Relaxed crystal structures

Ce3CdAlS7 (P63), relaxed in r2SCAN:
{"group": "P6_3", "cell": {"a": 10.148, "c": 6.204}, "sites": [["Ce", "6c", 0.142, 0.3783, 0], ["Cd", "2a", 0, 0, 0.2911], ["Al", "2b", "1/3", "2/3", 0.421], ["S", "2b", "1/3", "2/3", 0.782], ["S", "6c", 0.0985, 0.2502, 0.556], ["S", "6c", 0.1018, 0.5809, 0.2712]]}

La3BeAlO7 (P63), relaxed in r2SCAN:
{"group": "P6_3", "cell": {"a": 8.486, "c": 5.405}, "sites": [["La", "6c", 0.1209, 0.3736, 0], ["Be", "2a", 0, 0, 0.6378], ["Al", "2b", "1/3", "2/3", 0.4444], ["O", "2b", "1/3", "2/3", 0.7709], ["O", "6c", 0.074, 0.2071, 0.6146], ["O", "6c", 0.1207, 0.5979, 0.2989]]}

Sm3BeAlO7 (P63), relaxed in r2SCAN:
{"group": "P6_3", "cell": {"a": 8.155, "c": 5.288}, "sites": [["Sm", "6c", 0.1303, 0.3757, 0], ["Be", "2a", 0, 0, 0.6431], ["Al", "2b", "1/3", "2/3", 0.4451], ["O", "2b", "1/3", "2/3", 0.7777], ["O", "6c", 0.0818, 0.2148, 0.6136], ["O", "6c", 0.1129, 0.5909, 0.2917]]}

La3MgAlO7 (P63), relaxed in r2SCAN+U:
{"group": "P6_3", "cell": {"a": 8.735, "c": 5.06}, "sites": [["La", "6c", 0.1133, 0.3758, 0], ["Mg", "2a", 0, 0, 0.2896], ["Al", "2b", "1/3", "2/3", 0.4403], ["O", "2b", "1/3", "2/3", 0.7845], ["O", "6c", 0.066, 0.2135, 0.5443], ["O", "6c", 0.1259, 0.6034, 0.2942]]}

La3ZnAlO7 (P63), relaxed in r2SCAN:
{"group": "P6_3", "cell": {"a": 8.747, "c": 5.033}, "sites": [["La", "6c", 0.1122, 0.3755, 0], ["Zn", "2a", 0, 0, 0.2706], ["Al", "2b", "1/3", "2/3", 0.4395], ["O", "2b", "1/3", "2/3", 0.7854], ["O", "6c", 0.0665, 0.2212, 0.5275], ["O", "6c", 0.1261, 0.6031, 0.293]]}

La3BeAlO7 (P63), relaxed in r2SCAN+U:
{"group": "P6_3", "cell": {"a": 8.738, "c": 4.796}, "sites": [["La", "6c", 0.1154, 0.3929, 0], ["Al", "2a", 0, 0, 0.2435], ["Be", "2b", "1/3", "2/3", 0.4395], ["O", "2b", "1/3", "2/3", 0.7769], ["O", "6c", 0.0488, 0.1896, 0.493], ["O", "6c", 0.1352, 0.6115, 0.3066]]}

Nd3ZnAlO7 (P63), relaxed in r2SCAN:
{"group": "P6_3", "cell": {"a": 8.564, "c": 4.983}, "sites": [["Nd", "6c", 0.1163, 0.3767, 0], ["Zn", "2a", 0, 0, 0.2692], ["Al", "2b", "1/3", "2/3", 0.4379], ["O", "2b", "1/3", "2/3", 0.7863], ["O", "6c", 0.0705, 0.2263, 0.5256], ["O", "6c", 0.1223, 0.6006, 0.2875]]}

K3Na3AlO4F (P63mc), relaxed in r2SCAN:
{"group": "P6_3mc", "cell": {"a": 8.23, "c": 6.155}, "sites": [["K", "6c", 0.4635, 0.5365, 0], ["Na", "6c", 0.1222, 0.8778, 0.3452], ["Al", "2b", "1/3", "2/3", 0.5825], ["O", "2b", "1/3", "2/3", 0.2958], ["O", "6c", 0.2131, 0.7869, 0.6771], ["F", "2a", 0, 0, 0.0806]]}

La3NiAlO7 (P63), relaxed in r2SCAN:
{"group": "P6_3", "cell": {"a": 8.694, "c": 5.057}, "sites": [["La", "6c", 0.114, 0.3741, 0], ["Ni", "2a", 0, 0, 0.2882], ["Al", "2b", "1/3", "2/3", 0.4404], ["O", "2b", "1/3", "2/3", 0.7846], ["O", "6c", 0.0676, 0.2166, 0.542], ["O", "6c", 0.1249, 0.6025, 0.2941]]}

La3NiAlO7 (P63), relaxed in r2SCAN+U:
{"group": "P6_3", "cell": {"a": 8.71, "c": 5.045}, "sites": [["La", "6c", 0.1134, 0.3744, 0], ["Ni", "2a", 0, 0, 0.2834], ["Al", "2b", "1/3", "2/3", 0.4401], ["O", "2b", "1/3", "2/3", 0.785], ["O", "6c", 0.067, 0.2173, 0.5371], ["O", "6c", 0.1253, 0.6027, 0.2937]]}

Y3NiAlO7 (P63), relaxed in r2SCAN+U:
{"group": "P6_3", "cell": {"a": 8.119, "c": 5.059}, "sites": [["Y", "6c", 0.1253, 0.3802, 0], ["Ni", "2a", 0, 0, 0.3369], ["Al", "2b", "1/3", "2/3", 0.4444], ["O", "2b", "1/3", "2/3", 0.7893], ["O", "6c", 0.09, 0.2302, 0.5949], ["O", "6c", 0.1132, 0.593, 0.2835]]}

Sm3NiAlO7 (P63), relaxed in r2SCAN:
{"group": "P6_3", "cell": {"a": 8.321, "c": 5.061}, "sites": [["Sm", "6c", 0.1232, 0.3771, 0], ["Ni", "2a", 0, 0, 0.3125], ["Al", "2b", "1/3", "2/3", 0.4413], ["O", "2b", "1/3", "2/3", 0.7853], ["O", "6c", 0.0786, 0.2247, 0.569], ["O", "6c", 0.1171, 0.5959, 0.2868]]}

Tb3NiAlO7 (P63), relaxed in r2SCAN+U:
{"group": "P6_3", "cell": {"a": 8.143, "c": 5.052}, "sites": [["Tb", "6c", 0.1259, 0.3792, 0], ["Ni", "2a", 0, 0, 0.327], ["Al", "2b", "1/3", "2/3", 0.4434], ["O", "2b", "1/3", "2/3", 0.7883], ["O", "6c", 0.0859, 0.2294, 0.5846], ["O", "6c", 0.1133, 0.5928, 0.2838]]}

Gd3NiAlO7 (P63), relaxed in r2SCAN:
{"group": "P6_3", "cell": {"a": 8.235, "c": 5.074}, "sites": [["Gd", "6c", 0.1238, 0.3781, 0], ["Ni", "2a", 0, 0, 0.3255], ["Al", "2b", "1/3", "2/3", 0.4431], ["O", "2b", "1/3", "2/3", 0.7867], ["O", "6c", 0.0826, 0.2261, 0.5823], ["O", "6c", 0.1152, 0.5942, 0.2865]]}
